Relaxed point defects in CoCuSn2Zr2 (I-42d)

Each is one defect in a periodic cell, named by the atoms that it adds and removes. Nearby atoms may have rearranged, and its site needn't be the most stable one. Unless it was free, the lattice is the bulk crystal's, which may come from another functional.

One interstitial H atom (Co6Cu6HSn12Zr12), relaxed in r2SCAN with the lattice free:
37
Lattice="-9.2411 -9.2195 6.1391 -6.1651 -12.2925 -0.0064 18.4945 18.4392 0.0189" pbc="T T T"
Co 18.472 18.409 0.019
Sn -7.795 -13.832 1.465
Sn -4.647 -10.76 1.525
Zr -4.735 -7.685 1.52
Sn -1.58 -7.691 1.522
Zr -1.497 -4.621 1.512
Sn 1.504 -4.606 1.544
Zr 1.454 -1.524 1.497
Sn 4.606 -1.541 1.534
Zr 4.681 1.527 1.53
Sn 7.671 1.53 1.531
Zr 7.566 4.604 1.537
Zr 10.852 7.68 1.565
Co -6.188 -9.229 3.061
Cu -3.108 -6.144 3.057
Co -0.03 -3.021 3.07
H -0.03 -1.503 3.113
Cu 3.059 -0.014 3.073
Co 6.135 3.069 3.065
Cu 9.214 6.137 3.072
Zr -10.819 -16.822 4.584
Zr -7.778 -13.899 4.634
Sn -7.721 -10.764 4.592
Zr -4.642 -10.672 4.6
Sn -4.64 -7.685 4.597
Sn -1.568 -4.603 4.594
Zr 1.528 -4.542 4.596
Sn 4.601 1.528 4.606
Zr 4.591 4.517 4.599
Sn 7.659 4.601 4.605
Zr 10.794 10.662 4.609
Sn 1.589 -1.538 4.674
Cu -12.351 -18.445 6.125
Co -9.275 -15.354 6.129
Cu -6.183 -12.306 6.14
Co -3.106 -9.227 6.133
Cu -0.042 -6.156 6.123
